Relaxed structures from a DFT study of an N vacancy near the interface of SiO2 on Si3N4

They can include metastable forms and reference structures, such as a clean host or a free molecule. Learned potentials proposed many of the starting structures, and made any amorphous part.

A periodic cell (H11N80O75Si97, charge -4, net moment 1 μB), relaxed in HSE06:
263
Lattice="11.3 0 0 0 11.3 0 0.0291 0.0511 25.4063" pbc="T T T"
O 6.339 10.146 0.102
O 9.033 5.915 0.335
Si 6.873 8.62 0.265
Si 3.233 9.725 0.293
O 10.472 10.622 0.301
N 1.811 6.496 0.368
N 10.725 7.875 0.414
Si 9.647 2.292 0.717
O 5.014 5.914 0.768
N 4.204 8.375 0.818
N 1.677 9.279 0.83
O 11.094 3.009 0.911
N 3.814 11.164 0.995
Si 1.146 2.067 1.071
Si 6.151 4.797 1.075
Si 5.537 10.933 1.232
N 8.31 3.134 1.284
Si 3.484 3.865 1.341
Si 10.014 6.631 1.419
N 6.296 1.067 1.556
O 2.565 2.565 1.642
N 5.101 3.525 1.683
N 9.275 0.908 1.836
N 6.628 7.966 1.836
Si 10.623 11.16 1.873
N 11.229 5.548 1.994
Si 1.55 6.178 2.013
Si 7.784 1.635 2.065
N 0.65 0.934 2.204
N 2.731 4.989 2.35
N 7.133 5.284 2.397
Si 5.048 8.437 2.413
Si 1.308 9.21 2.549
Si 5.531 2.172 2.679
N 5.229 10.098 2.734
Si 8.069 3.919 2.833
N 10.981 9.779 2.778
Si 3.773 11.062 2.806
N 9.138 7.123 2.861
Si 7.377 6.911 2.985
H 10.265 9.102 3.006
N 1.511 7.58 3.112
N 7.078 2.564 3.384
N 2.392 10.246 3.355
N 4.301 1.301 3.523
Si 11.013 4.647 3.456
H 3.454 7.242 3.539
N 0.912 3.456 3.713
N 9.559 3.813 3.694
N 4.411 7.508 3.698
Si 0.726 1.732 3.851
Si 2.407 4.281 3.886
H 9.718 1.736 4.337
Si 9.646 6.714 4.505
N 10.569 1.262 4.583
N 11.176 6.03 4.614
N 6.768 7.286 4.575
N 1.993 1.14 4.837
N 2.44 5.697 4.772
Si 1.363 6.955 4.836
N 3.438 3.514 4.988
N 8.472 5.511 5.002
Si 2.011 10.703 5.012
Si 3.563 1.843 5.058
H 7.471 2.506 5.198
Si 5.189 7.158 5.23
H 5.851 10.819 5.359
Si 9.128 4.031 5.451
N 0.462 10.184 5.51
N 9.174 7.755 5.735
Si 10.578 0.164 5.854
N 8.17 2.725 5.907
Si 7.747 6.732 5.924
N 3.316 10.196 5.921
Si 3.321 4.964 6.018
N 4.874 5.611 6.086
N 1.834 7.71 6.338
N 9.138 10.651 6.274
H 10.909 5.036 6.443
Si 4.785 10.979 6.366
N 4.421 1.407 6.467
N 4.989 8.27 6.528
N 10.262 4.294 6.666
Si 9.231 8.98 6.85
Si 3.317 8.703 7.08
N 2.227 5.065 7.346
Si 0.52 10.084 7.268
N 11.262 0.478 7.371
N 7.117 6.366 7.377
Si 7.612 2.468 7.506
Si 5.904 5.211 7.49
N 6.166 3.44 7.632
N 7.694 9.21 7.649
Si 8.204 10.894 7.711
N 7.064 0.86 7.784
Si 1.867 6.683 7.811
Si 4.773 2.399 7.925
Si 6.041 8.738 7.855
N 10.624 8.976 7.865
N 5.245 10.315 7.889
Si 10.423 3.639 8.227
N 0.712 2.97 8.258
N 9.109 2.554 8.408
N 3.254 7.405 8.388
Si 0.785 1.29 8.593
Si 2.052 3.95 8.632
Si 2.325 10.145 8.581
N 3.397 3.015 8.708
Si 5.91 0.152 8.92
N 2.323 0.559 8.883
N 0.536 6.755 8.947
N 5.063 5.406 8.951
N 8.991 11.088 9.221
N 4.98 1.42 9.338
Si 0.043 8.364 9.289
Si 4.411 6.865 9.493
N 5.61 8.136 9.498
Si 9.501 1.399 9.623
N 10.32 4.614 9.637
H 5.245 4.702 9.65
N 1.438 9.286 9.784
Si 3.327 1.652 9.901
N 11.134 1.215 10.041
H 9.394 4.744 10.015
N 1.799 4.73 10.174
Si 0.304 5.569 10.228
N 6.512 10.587 10.271
Si 8.075 11.13 10.658
N 8.408 1.544 10.933
N 10.707 8.547 10.886
Si 5.849 9.113 10.862
N 3.904 6.448 11.093
H 8.684 6.797 11.201
Si 3.002 4.917 11.42
Si 1.002 9.197 11.401
Si 0.666 1.142 11.558
N 3.791 3.537 11.832
Si 9.896 7.372 11.803
N 11.146 6.142 11.851
N 4.447 9.154 11.95
O 6.996 8.731 11.998
N 0.86 10.675 12.203
Si 3.701 7.618 12.299
N 8.635 10.772 12.271
N 1.963 8.024 12.382
Si 8.948 1.198 12.503
N 10.565 1.661 12.689
O 2.217 5.439 12.798
Si 1.126 6.6 12.908
Si 7.367 9.964 13.016
O 5.769 4.678 13.109
N 6.013 11.074 13.084
Si 4.517 3.575 13.299
N 9.596 8.094 13.346
Si 4.543 10.232 13.317
H 10.122 8.96 13.413
O 3.188 11.079 13.535
O 7.904 1.683 13.674
Si 1.601 10.759 13.711
O 5.288 2.25 13.834
N 4.631 7.042 13.807
Si 6.406 1.161 14.01
Si 5.995 5.969 13.999
O 7.44 6.76 14.018
Si 0.05 1.93 14.126
O 1.092 3.155 14.269
O 0.784 6.88 14.506
Si 8.402 7.968 14.545
O 0.872 0.602 14.587
O 3.568 3.827 14.724
O 1.378 9.474 14.676
N 7.551 9.459 14.673
N 4.81 9.558 14.932
O 10.238 2.203 15.277
Si 4.457 7.934 15.258
Si 2.205 3.343 15.422
Si 1.453 8.055 15.4
O 6.379 0.519 15.53
O 6.159 5.236 15.465
Si 6.258 10.188 15.628
O 2.969 7.697 15.824
O 9.088 7.808 16.017
O 2.372 1.909 16.267
O 1.474 4.382 16.522
O 5.502 7.46 16.452
Si 10.238 1.99 16.844
Si 6.254 6.066 16.814
O 10.39 5.761 16.882
O 0.764 8.25 16.867
O 8.748 1.533 17.216
O 0.067 0.95 17.33
Si 9.246 6.827 17.272
O 6.167 9.968 17.268
Si 1.676 0.903 17.356
Si 0.152 4.667 17.424
O 7.744 6.222 17.458
O 1.964 10.578 17.488
O 10.561 3.346 17.642
O 5.442 5.193 17.877
Si 1.207 9.247 18.062
O 4.691 2.801 18.408
Si 7.965 1.796 18.578
O 7.274 3.264 18.623
Si 5.841 10.775 18.622
O 2.264 1.553 18.738
O 9.667 7.526 18.698
O 4.387 0.165 18.789
O 6.826 0.717 18.771
Si 5.8 3.924 18.777
O 11.109 9.709 18.76
O 0.545 5.143 18.913
Si 3.821 1.644 19.134
O 2.087 8.382 19.164
Si 9.99 8.861 19.558
O 9.036 1.51 19.75
O 8.576 9.604 19.8
O 6.042 9.847 19.951
O 3.837 6.558 20.21
O 5.745 4.582 20.252
Si 0.719 4.985 20.497
Si 2.5 7.469 20.453
O 3.897 2.117 20.682
O 1.818 3.817 20.714
O 1.318 6.442 20.932
Si 7.375 9.847 20.871
Si 4.83 5.612 21.099
O 10.608 8.752 21.068
Si 8.97 0.988 21.272
O 10.639 4.555 21.29
Si 3.106 3.253 21.509
O 7.671 11.321 21.534
O 10.246 0.065 21.626
O 2.869 8.462 21.688
O 3.954 4.557 21.969
O 5.78 6.545 21.984
O 7.266 8.704 22.011
O 8.965 2.402 22.064
Si 10.842 9.957 22.156
O 1.121 10.255 22.377
Si 10.043 3.558 22.465
O 2.645 2.478 22.82
Si 6.805 7.402 22.89
O 11.297 2.704 22.983
Si 2.188 9.181 22.958
O 8.088 6.481 23.258
O 10.127 9.463 23.504
Si 1.403 2.966 23.704
O 9.331 4.344 23.678
O 1.447 4.644 23.757
O 1.273 8.116 23.769
O 3.675 6.558 24.013
O 3.236 9.792 24.033
Si 8.338 5.374 24.438
N 6.115 7.784 24.398
Si 2.536 5.527 24.608
H 9.558 1.849 24.75
O 1.482 1.899 24.909
O 6.928 4.771 24.991
Si 9.959 9.277 25.105
O 3.341 4.253 25.188
Si 4.705 7.174 25.153
O 8.444 8.863 25.341
Si 1.077 7.994 25.375

A periodic cell (H11N80O75Si97, charge -2, net moment 1 μB), relaxed in HSE06:
263
Lattice="11.3 0 0 0 11.3 0 0.0291 0.0511 25.4063" pbc="T T T"
O 6.374 10.164 0.055
Si 6.914 8.633 0.181
Si 3.273 9.761 0.24
O 9.071 5.933 0.336
N 1.847 6.505 0.327
N 10.775 7.903 0.419
O 10.495 10.622 0.351
Si 9.712 2.291 0.745
N 4.245 8.399 0.744
O 5.037 5.94 0.757
N 1.731 9.311 0.821
O 11.15 3.017 0.959
N 3.862 11.184 0.986
Si 1.197 2.07 1.106
Si 6.178 4.832 1.078
Si 5.593 10.944 1.203
N 8.371 3.134 1.296
Si 3.532 3.867 1.319
Si 10.067 6.65 1.399
N 6.355 1.069 1.566
O 2.618 2.575 1.679
N 5.146 3.544 1.687
N 6.686 7.983 1.759
N 9.341 0.927 1.908
Si 10.674 11.164 1.912
N 11.271 5.56 1.988
Si 1.588 6.181 1.958
Si 7.84 1.639 2.088
N 0.696 0.95 2.264
N 2.775 5.004 2.317
Si 5.096 8.441 2.315
N 7.169 5.316 2.407
Si 1.381 9.237 2.534
Si 5.586 2.187 2.668
N 5.275 10.089 2.705
Si 8.101 3.937 2.809
N 11.063 9.802 2.848
Si 3.835 11.07 2.787
Si 7.454 6.966 2.918
N 9.206 7.15 2.856
N 1.558 7.595 3.046
H 10.356 9.084 2.958
N 7.12 2.587 3.391
H 3.672 6.922 3.376
N 2.468 10.249 3.403
N 4.368 1.307 3.533
Si 11.041 4.691 3.459
N 4.481 7.478 3.591
N 0.94 3.496 3.725
N 9.556 3.922 3.729
Si 2.445 4.295 3.845
Si 0.775 1.773 3.886
H 9.775 1.709 4.486
Si 9.709 6.802 4.519
N 6.878 7.411 4.505
N 11.226 6.084 4.615
N 2.497 5.731 4.705
Si 1.42 6.984 4.717
N 10.681 1.362 4.752
N 2.071 1.178 4.853
Si 3.631 1.885 5.042
N 3.481 3.554 4.979
Si 2.065 10.752 5.029
N 8.534 5.652 5.138
Si 5.301 7.19 5.088
H 7.504 2.565 5.199
H 5.821 10.866 5.323
Si 9.135 4.121 5.46
N 9.285 7.931 5.726
N 0.587 10.297 5.699
N 8.183 2.809 5.923
Si 3.393 5.038 5.94
Si 7.822 6.964 5.914
N 4.963 5.661 5.959
Si 10.759 0.308 6.06
N 3.318 10.227 6.051
N 1.919 7.777 6.198
H 10.955 5.066 6.417
N 5.075 8.308 6.377
N 9.286 10.843 6.424
Si 4.835 11.014 6.404
N 4.448 1.452 6.498
N 10.31 4.322 6.643
Si 3.425 8.627 6.757
Si 9.399 9.144 6.873
N 2.317 5.242 7.298
N 7.015 6.717 7.346
Si 5.925 5.368 7.401
Si 0.795 10.233 7.447
Si 7.629 2.544 7.517
N 0.24 0.584 7.576
N 6.21 3.579 7.635
N 7.799 9.305 7.635
Si 1.887 6.853 7.734
N 7.046 0.937 7.815
Si 6.189 8.634 7.785
Si 8.237 10.993 7.778
Si 4.833 2.497 7.889
N 10.809 9.121 7.907
N 5.281 10.293 7.886
Si 10.413 3.727 8.216
N 0.724 3.097 8.262
N 3.231 7.762 8.296
N 9.105 2.635 8.454
Si 2.066 4.084 8.512
N 3.464 3.205 8.648
N 4.968 5.576 8.777
Si 5.868 0.189 8.93
Si 0.793 1.51 8.881
N 0.626 6.865 8.93
Si 2.444 10.498 9.122
Si 0.089 8.448 9.342
N 8.982 11.191 9.306
N 5.008 1.546 9.364
Si 4.384 7.032 9.397
N 10.269 4.801 9.546
H 5.191 4.903 9.493
N 5.655 8.173 9.461
N 2.305 0.935 9.573
Si 9.421 1.519 9.737
Si 3.534 2.148 10.028
N 1.409 9.431 9.953
H 9.474 4.64 10.144
N 1.778 4.781 10.066
N 11.039 1.454 10.215
Si 0.298 5.647 10.17
N 6.456 10.647 10.287
Si 8.008 11.192 10.709
Si 5.823 9.145 10.838
N 10.68 8.486 10.901
N 8.289 1.613 11.015
N 3.874 6.454 10.965
Si 2.985 4.929 11.233
H 8.68 6.689 11.182
N 3.665 3.303 11.489
Si 0.905 9.169 11.544
Si 0.526 1.192 11.778
N 11.166 6.088 11.827
Si 9.867 7.291 11.802
O 6.967 8.715 11.946
N 4.396 9.121 11.898
Si 3.668 7.588 12.246
N 8.535 10.793 12.31
N 1.941 7.938 12.369
N 0.66 10.598 12.361
Si 8.8 1.213 12.595
O 2.28 5.318 12.674
N 10.396 1.634 12.828
O 5.41 4.608 12.929
Si 1.157 6.486 12.887
Si 7.3 9.909 13.022
N 5.924 10.987 13.074
Si 4.311 3.39 13.154
N 9.502 7.989 13.331
Si 4.451 10.158 13.313
H 10.069 8.817 13.489
O 3.097 11.016 13.511
O 5.112 2.098 13.637
O 7.729 1.683 13.74
N 4.543 6.976 13.718
Si 1.51 10.705 13.799
Si 5.848 5.844 13.883
O 7.303 6.638 13.889
Si 6.262 1.07 14.007
Si 11.224 1.848 14.242
O 0.912 3.116 14.364
O 3.383 3.649 14.529
O 0.822 6.747 14.477
Si 8.269 7.833 14.496
O 0.78 0.527 14.703
N 7.444 9.35 14.658
O 1.399 9.361 14.707
N 4.714 9.461 14.909
Si 4.412 7.827 15.208
O 6.05 5.059 15.308
O 10.113 2.105 15.378
Si 2.094 3.244 15.445
Si 1.452 7.93 15.414
O 6.21 0.436 15.518
Si 6.153 10.091 15.633
O 2.962 7.534 15.829
O 8.967 7.643 15.953
O 2.318 1.833 16.287
O 5.533 7.318 16.305
O 1.467 4.318 16.56
Si 6.21 5.883 16.681
Si 10.176 1.907 16.944
O 10.372 5.681 16.882
O 0.753 8.123 16.865
Si 9.168 6.696 17.234
O 8.694 1.42 17.286
O 7.693 5.998 17.342
O 6.073 9.878 17.265
Si 1.622 0.815 17.387
O 11.316 0.871 17.397
Si 0.128 4.599 17.464
O 1.912 10.489 17.472
O 10.541 3.277 17.699
O 5.345 5.053 17.73
Si 1.17 9.151 18.055
O 4.606 2.708 18.386
Si 7.873 1.727 18.611
O 7.182 3.187 18.564
Si 5.771 10.684 18.637
Si 5.711 3.844 18.712
O 9.528 7.453 18.65
O 11.053 9.592 18.712
O 4.317 0.069 18.802
O 6.75 0.63 18.788
O 2.209 1.461 18.764
O 0.521 5.102 18.942
Si 3.767 1.554 19.151
O 2.057 8.317 19.166
Si 9.914 8.782 19.517
O 8.531 9.582 19.745
O 8.931 1.528 19.803
O 5.999 9.765 19.963
O 5.698 4.56 20.155
O 3.827 6.517 20.202
Si 0.717 4.936 20.525
Si 2.493 7.421 20.459
O 3.881 2.046 20.688
O 1.823 3.771 20.729
Si 7.356 9.798 20.85
O 1.317 6.395 20.959
O 10.535 8.7 21.037
Si 4.829 5.565 21.069
Si 8.932 0.949 21.301
O 10.644 4.492 21.324
Si 3.116 3.202 21.514
O 7.647 11.258 21.548
O 10.227 11.326 21.574
O 2.894 8.426 21.676
O 3.982 4.501 21.956
O 5.815 6.469 21.951
O 7.307 8.635 21.97
O 8.971 2.337 22.141
Si 10.838 9.923 22.092
O 1.126 10.219 22.265
Si 10.057 3.497 22.504
O 2.669 2.442 22.841
Si 6.839 7.342 22.842
Si 2.204 9.196 22.908
O 11.317 2.65 23.026
O 8.121 6.432 23.243
O 10.198 9.491 23.5
Si 1.429 2.932 23.72
O 9.37 4.298 23.728
O 1.468 4.612 23.763
O 1.306 8.149 23.76
O 3.707 6.538 23.976
O 3.237 9.846 23.987
N 6.148 7.774 24.342
Si 8.38 5.357 24.443
Si 2.567 5.512 24.573
H 9.633 1.808 24.797
O 1.525 1.886 24.951
O 6.968 4.775 25.017
Si 4.74 7.173 25.097
Si 10.004 9.296 25.088
O 3.383 4.247 25.172
O 8.486 8.873 25.278
Si 1.124 8.02 25.359
